Relaxed structures from a DFT study of an O vacancy near the interface of amorphous HfO2 on amorphous InGa3Zn2O8

They can include metastable forms and reference structures, such as a clean host or a free molecule. Learned potentials proposed many of the starting structures, and made any amorphous part.

A periodic cell (Ga60Hf80In20O319Zn40), relaxed in HSE06:
519
Lattice="11 11 0 -11 11 0 0 0 25.96" pbc="T T T"
O -4.708 8.373 0.004
O 6.265 8.394 0.012
Ga 0.857 4.842 0.202
Ga 0.85 15.83 0.186
O 0.632 1.335 0.382
O 0.599 12.322 0.387
Ga -9.203 9.34 0.564
Ga 1.796 9.341 0.553
O 4.479 5.742 0.741
O -6.715 10.995 0.664
O 4.261 10.988 0.659
O 4.504 16.741 0.739
O 0.597 7.976 0.766
O 0.477 19.08 0.845
O -7.559 8.461 0.901
O 3.441 8.46 0.918
O -0.73 16.83 0.94
O -0.762 5.822 0.953
Zn -6.249 12.904 0.995
Zn 4.738 12.887 0.987
In -1.274 2.433 1.086
In -1.298 13.466 1.095
O -3.331 9.988 1.302
O 7.701 9.95 1.314
O 1.806 5.506 1.691
O -3.822 5.862 1.683
Zn 7.272 11.839 1.686
Zn -3.744 11.877 1.701
O 1.82 16.516 1.655
O -3.84 16.86 1.708
Zn -3.906 7.964 1.775
Zn 7.054 7.971 1.785
In 9.783 9.789 1.808
In -1.251 9.874 1.816
O 0.986 10.346 1.921
O -9.951 10.376 1.933
Ga -6.497 9.792 2.093
Ga 4.476 9.773 2.085
Ga -9.601 12.308 2.126
Ga 1.365 12.298 2.124
O -4.793 13.649 2.146
O 6.194 13.608 2.132
Zn -5.32 15.601 2.091
Zn 5.698 15.574 2.085
O -7.85 13.045 2.185
O 3.117 13.031 2.167
Ga 0.474 6.775 2.265
O -1.922 7.852 2.281
Ga 0.504 17.771 2.26
O -2.006 18.761 2.342
O 0.582 3.044 2.38
O 9.353 11.844 2.429
O 0.556 14.044 2.367
In 3.461 17.78 2.442
O -2.139 3.698 2.538
Ga -2.111 5.572 2.49
In 3.427 6.787 2.457
O -1.695 11.896 2.473
Ga -2.129 16.644 2.543
O -2.112 14.754 2.564
Zn 2.626 3.857 2.712
Zn 2.597 14.85 2.681
O -5.776 8.102 2.84
O 5.198 8.085 2.86
O 5.737 11.048 2.966
O -5.243 11.09 2.989
O 1.715 18.866 3.115
O 1.666 7.855 3.163
O 4.216 4.956 3.386
O 3.294 10.171 3.442
O 4.201 15.92 3.357
O -0.444 5.785 3.543
O -7.653 10.175 3.474
O -0.424 16.816 3.548
Zn 7.526 13.822 3.618
Zn -3.474 13.912 3.635
Ga -9.489 9.673 3.703
Ga 1.458 9.671 3.712
Zn -6.977 12.025 3.721
Zn 4.004 12.004 3.681
Ga 0.174 4.082 3.886
Ga 0.118 15.079 3.861
O -0.725 20.641 3.938
O -0.718 9.693 3.974
O -9.823 11.777 4.045
O 1.136 11.784 4.046
O -2.882 6.15 4.167
O -2.832 17.066 4.315
In -1.956 8.005 4.437
Ga 6.721 10.661 4.443
In 10.079 11.808 4.438
Ga -4.27 10.7 4.474
In -0.943 11.827 4.497
O 1.854 15.286 4.535
In -1.971 18.976 4.483
O 1.898 4.305 4.568
Ga -5.56 7.941 4.691
Ga 5.423 7.901 4.706
O -3.909 8.937 4.659
O 7.077 8.902 4.665
O 7.985 12.016 4.839
O 3.445 17.938 4.837
O 3.468 6.96 4.886
O -2.995 12.01 4.949
O -0.729 2.96 5.013
O -0.788 13.985 5.026
O 6.549 14.631 5.029
O -4.42 14.603 5.116
Ga 3.394 16.107 5.118
Ga 3.447 5.109 5.167
O 3.647 12.949 5.256
O -7.339 13.005 5.279
Ga -3.828 5.274 5.413
O 1.606 20.325 5.547
O 1.609 9.381 5.573
Ga -3.808 16.228 5.578
O -5.146 6.49 5.687
O 5.883 6.485 5.737
O -5.145 11.281 5.982
O 5.871 11.264 5.955
In -9.133 12.309 6
In 1.863 12.27 6.004
Ga 2.764 8.113 6.111
Zn 4.993 13.982 6.086
Ga 2.761 19.065 6.087
Zn -5.965 13.943 6.199
O -6.442 8.741 6.3
O 4.573 8.768 6.337
O -0.197 0.301 6.428
O -1.273 7.968 6.387
O -1.298 18.924 6.441
O -0.212 11.374 6.55
Zn 0.003 9.371 6.664
Ga 7.442 12.199 6.679
Zn 0.034 20.3 6.663
Ga -0.617 3.471 6.781
O 4.048 4.588 6.841
Ga -3.564 12.142 6.775
Ga -0.599 14.426 6.792
O 3.988 15.583 6.786
O -0.375 5.244 7.09
O -2.993 5.26 7.053
Ga -6.28 10.414 7.108
Ga 4.726 10.46 7.105
O 1.013 13.677 7.297
O -3.1 16.246 7.309
O -0.508 16.173 7.272
O -2.033 2.349 7.388
O 0.941 2.614 7.353
Zn -5.354 7.267 7.403
Zn 5.653 7.317 7.415
O -7.987 11.066 7.364
O 3.009 11.068 7.39
Ga -1.811 6.63 7.523
O 6.238 13.371 7.48
O -4.691 13.356 7.59
O -1.939 13.361 7.593
Ga -1.909 17.659 7.617
O 2.022 18.45 7.647
O 2.06 7.537 7.699
O 8.272 10.803 7.676
O -2.7 10.796 7.784
Ga 9.901 11.707 7.983
Zn 0.962 5.95 8.186
O -3.584 7.651 8.171
Ga -1.096 11.672 8.204
Zn 0.906 16.93 8.199
O 7.377 7.75 8.26
In -3.52 3.801 8.449
O 0.403 9.87 8.65
O -5.218 10.385 8.59
O 5.727 10.536 8.647
O 0.46 20.782 8.594
In -3.352 14.652 8.714
Ga 4.093 15.759 8.709
Ga 4.168 4.708 8.783
Ga -3.552 9.406 8.807
Ga 7.456 9.556 8.833
O -6.498 6.765 8.878
O 4.54 6.775 8.901
Ga -8.799 10.412 8.89
Ga 2.185 10.411 8.904
Zn 1.717 2.622 9.046
Zn 1.701 13.727 9.008
O -0.718 6.942 9.108
Zn 5.476 12.662 9.11
O -7.236 13.897 9.113
O 3.708 13.932 9.101
Zn -5.541 12.576 9.188
O -0.827 17.931 9.201
O 5.887 15.744 9.348
Ga 2.858 7.495 9.426
Ga 2.821 18.47 9.385
O 2.389 5.529 9.531
O -7.548 9.234 9.535
O -5.027 15.722 9.538
O 2.329 16.517 9.53
O -1.816 4.227 9.589
O 3.466 9.302 9.627
O -0.846 1.171 9.693
Ga -0.268 8.692 9.96
O -9.03 11.783 10.028
O 1.937 11.84 9.995
O -1.095 12.019 10.039
O 7.263 13.289 10.047
Ga -0.234 19.733 9.965
O -2.042 9.318 10.072
O 8.996 9.397 10.074
O -3.851 13.123 10.147
In -4.647 6.627 10.15
In 6.285 6.72 10.159
O -4.558 8.808 10.45
Ga -1.963 2.467 10.463
Ga -1.366 5.763 10.501
O 6.479 8.988 10.479
O -2.161 15.19 10.464
O 1.363 7.879 10.583
Ga -6.122 9.892 10.634
Ga 4.92 10.067 10.645
Ga -1.444 16.873 10.646
O 1.349 18.87 10.586
O -6.182 11.709 10.743
O 4.941 11.954 10.825
O 1.112 14.244 10.767
O 1.371 3.161 10.856
O -2.766 6.762 11.036
Ga -2.703 11.97 10.997
Zn 0.396 0.505 11.098
In 3.248 13.15 11.138
Zn 0.471 11.473 11.171
In -7.649 13.097 11.182
O -2.869 17.859 11.17
Ga 1.913 4.909 11.351
Ga 1.83 15.951 11.387
Ga 8.061 8.714 11.502
O 3.64 4.17 11.634
Ga -3.014 8.791 11.606
O 3.507 15.153 11.634
O -0.012 5.313 11.66
Zn -3.7 14.51 11.679
O -0.045 16.421 11.701
O 0.07 9.614 11.825
Zn 6.409 13.075 11.843
O 0.053 20.635 11.814
O -5.651 6.49 11.942
O 5.227 6.772 11.945
In -0.655 14.158 12.107
O -3.29 10.695 12.175
In -0.508 3.043 12.315
O -6.481 9.286 12.325
O 4.57 9.574 12.366
Ga 1.138 8.066 12.475
O -2.559 13.093 12.513
Ga 4.889 15.883 12.547
Ga 1.148 19.118 12.485
Ga 4.829 5.135 12.557
O 7.428 11.714 12.644
O 2.089 6.337 12.778
O 2.06 17.396 12.792
O 2.928 12.138 12.907
O 0.118 12.314 12.908
O 0.278 1.166 12.986
O -7.857 12.091 12.99
O 5.858 14.446 13.105
O -4.786 15.076 13.085
Zn -5.26 8.004 13.16
Zn 5.739 8.271 13.182
O 7.658 8.721 13.227
O -3.35 8.216 13.274
O -0.374 7.446 13.444
Zn -0.637 10.427 13.444
O 1.21 14.821 13.358
O 1.285 3.715 13.473
Zn 10.419 10.439 13.498
O -0.421 18.541 13.459
Zn -7.444 10.235 13.595
Zn 3.385 10.333 13.571
O -1.328 4.2 13.841
O -1.365 15.284 13.773
Hf 0.209 5.542 13.853
Hf 0.179 16.619 13.884
O 2.177 8.643 13.985
O 2.169 19.652 14.027
Hf -3.536 11.818 14.077
Hf 1.751 13.122 14.134
Hf 1.869 1.982 14.178
O 4.314 16.27 14.308
O 4.226 5.239 14.352
Zn -2.035 7.578 14.507
Hf 7.324 11.66 14.515
Zn -1.996 19.05 14.471
Hf 3.202 17.918 14.646
Hf 3.182 6.949 14.674
O -2.124 10.654 14.735
O -5.164 12.991 14.805
O 5.01 7.826 14.931
O -6.061 7.957 14.932
O 8.967 10.538 14.869
O 0.327 10.479 15.108
Hf -5.477 14.938 15.149
O 5.638 12.747 15.177
Hf 5.233 14.71 15.233
O 0.426 21.519 15.169
O 1.616 5.767 15.321
O -4.877 10.575 15.267
O -2.38 13.119 15.31
O 1.647 16.752 15.316
O 6.076 10.3 15.4
O 3.061 10.754 15.433
O 8.638 13.065 15.356
O -7.786 10.72 15.464
O 3.124 13.936 15.469
O -3.986 4.785 15.619
O -1.015 5.9 15.615
O -7.686 13.644 15.552
Hf -2.106 4.102 15.737
O -3.827 15.97 15.685
O -0.901 16.887 15.673
O 0.704 12.879 15.835
Hf -1.97 15.13 15.758
O 0.759 1.898 15.868
O -3.03 7.88 16.117
Hf -1 11.771 16.106
O -2.934 18.891 16.108
Hf -9.353 9.375 16.165
Hf 1.539 9.388 16.187
Hf 10.072 11.771 16.155
Hf -6.308 11.897 16.155
Hf -4.834 8.803 16.416
Hf 6.205 8.584 16.5
Hf 4.658 11.433 16.453
O 2.785 7.707 16.57
O 2.793 18.639 16.587
O -0.01 8.006 16.775
O 0.037 19.051 16.789
O -0.06 3.976 16.978
Hf 0.565 6.054 17.032
O -0.011 14.964 16.992
Hf 0.665 17.115 17.062
Hf 1.904 2.924 17.232
Hf 1.898 13.947 17.198
O -5.628 14.908 17.173
O 5.255 14.937 17.237
O -0.947 10.31 17.533
O -5.503 7.14 17.564
O 5.485 7.058 17.65
O 10.014 10.332 17.593
O -2.581 4.243 17.706
O 4.804 9.676 17.672
O -4.999 12.15 17.663
O -2.533 15.185 17.721
Hf -4.248 5.497 17.834
Hf -1.891 8.412 17.759
O -6.092 9.692 17.843
O 6.078 12.1 17.77
O 3.532 12.702 17.847
Hf -1.839 19.426 17.803
O -1.415 1.776 17.915
O -3.548 9.595 17.945
O -8.825 10.041 17.911
O 2.136 10.083 17.905
O -7.484 12.763 17.909
O -1.405 12.751 17.894
Hf -4.154 16.45 17.895
O 2.128 4.815 17.983
O 2.166 15.797 18.011
O 7.399 9.494 18.058
Hf -7.297 8.025 18.44
Hf 3.641 8.011 18.462
O 1.083 1.73 18.651
O -2.802 6.767 18.674
O 1.112 12.779 18.672
O -2.757 17.748 18.678
Hf -0.944 3.594 18.864
O -0.264 5.707 18.896
Hf -5.726 13.729 18.883
Hf 5.292 13.723 18.894
Hf -0.894 14.563 18.88
O -0.235 16.684 18.896
O 1.675 7.507 19.038
O 1.694 18.469 19.024
Hf -4.569 10.869 19.247
Hf -0.919 11.351 19.274
Hf 10.141 11.399 19.305
Hf 6.537 10.917 19.366
Hf -8.311 11.418 19.355
Hf 2.663 11.448 19.37
O 6.139 15.636 19.528
O -0.896 8.363 19.571
O -4.84 15.595 19.556
O -0.859 19.338 19.594
O 3.821 6.336 19.66
O 3.864 17.362 19.658
O -4.072 12.996 19.849
Hf 1.766 5.599 19.918
O 6.96 13.021 19.907
Hf 1.795 16.579 19.926
O -6.365 11.879 20.019
O 4.647 11.884 20.024
O -7.683 9.358 20.101
O 3.379 9.368 20.068
O -2.63 10.739 20.126
O -2.134 4.46 20.247
O -10.183 10.69 20.194
O 0.792 10.705 20.186
O 8.438 10.761 20.184
O 0.74 3.874 20.299
O 0.742 14.871 20.347
O -2.108 15.44 20.262
Hf -1.577 6.439 20.428
Hf -1.533 17.421 20.449
O -1.105 2.052 20.489
Hf 0.901 8.707 20.55
O -1.103 13.013 20.462
O -6.846 14.392 20.463
O 4.157 14.385 20.458
Hf 0.974 19.694 20.538
O -4.851 9.709 20.965
O 6.189 9.724 21.016
Hf 4.701 5.271 21.232
O 2.367 12.533 21.182
O -8.644 12.551 21.166
Hf 4.729 16.277 21.207
O 0.38 6.733 21.278
O -2.945 7.652 21.333
Hf -3.438 14.267 21.27
Hf 7.608 14.277 21.322
O 0.413 17.721 21.285
O -2.926 18.631 21.334
Hf 0.576 2.308 21.546
Hf 0.57 13.26 21.531
O 2.631 5.563 21.755
Hf -2.892 9.59 21.828
O 2.668 16.566 21.755
Hf -6.622 9.012 21.886
Hf 4.387 9.018 21.883
O -0.738 9.453 21.941
Hf 8.164 9.565 21.86
O -4.391 4.884 22.044
O -5.715 7.148 22.017
O 5.279 7.15 22.009
Hf -6.814 12.971 22.038
Hf 4.203 12.976 22.045
O -4.398 15.883 22.046
O -0.692 20.424 21.972
O 2.276 8.402 22.128
O 2.291 19.392 22.155
O -1.899 5.654 22.446
O -6.783 10.932 22.544
O 4.229 10.934 22.544
O -4.807 13.136 22.517
O 6.208 13.137 22.54
O -1.882 16.667 22.47
Hf -3.771 6.654 22.95
O -2.342 13.8 22.924
O 4.215 14.943 22.922
O -6.798 14.95 22.924
O -2.323 2.809 22.971
Hf -3.769 17.647 22.954
O 0.46 3.481 23.143
Hf 1.617 6.738 23.085
O 0.459 14.436 23.137
Hf 1.631 17.725 23.088
O 0.426 0.933 23.249
O 0.421 11.911 23.245
O -3.802 8.683 23.502
O 7.205 8.68 23.504
O -2.326 10.725 23.507
O 8.703 10.715 23.514
Hf -0.338 10.133 23.755
Hf -0.295 21.131 23.772
Hf -1.366 4.382 23.897
Hf -1.351 15.333 23.855
O 0.299 8.18 23.953
O -6.731 8.903 24.03
O 4.257 8.897 24.023
O -7.844 12.69 24.04
O 3.156 12.684 24.041
O 0.357 19.175 23.994
O 3.096 6.349 24.405
Hf -3.919 13.205 24.401
Hf 7.085 13.197 24.424
O 3.101 17.341 24.42
O 0.302 5.78 24.529
O -5.219 5.951 24.474
O 5.781 5.955 24.489
O 0.301 16.76 24.505
Hf -7.09 10.838 24.571
Hf 3.915 10.834 24.569
Hf 1.256 2.184 24.674
O -2.505 6.525 24.706
O -4.934 11.301 24.688
O 6.071 11.292 24.702
Hf 1.254 13.158 24.677
O -2.532 17.581 24.728
Hf 4.126 4.482 24.804
Hf 4.124 15.474 24.797
O -9.096 10.269 24.96
O 1.905 10.276 24.957
O -2.973 3.906 25.094
Hf -3.515 9.952 25.148
O -2.974 14.923 25.053
Hf 7.503 9.942 25.15
Hf -6.365 7.444 25.369
Hf -0.818 7.352 25.409
Hf 4.625 7.443 25.372
O -5.591 14.006 25.408
O 5.404 14.002 25.412
Hf -0.812 18.329 25.392
O -0.332 3.491 25.539
O 2.321 3.819 25.488
O -1.39 9.405 25.53
O -0.34 14.479 25.529
O 2.314 14.803 25.479
O -1.391 20.392 25.514
Zn -3.805 5.473 25.794
Zn -3.783 16.479 25.81
O -2.805 12.306 25.887
O 8.205 12.27 25.884
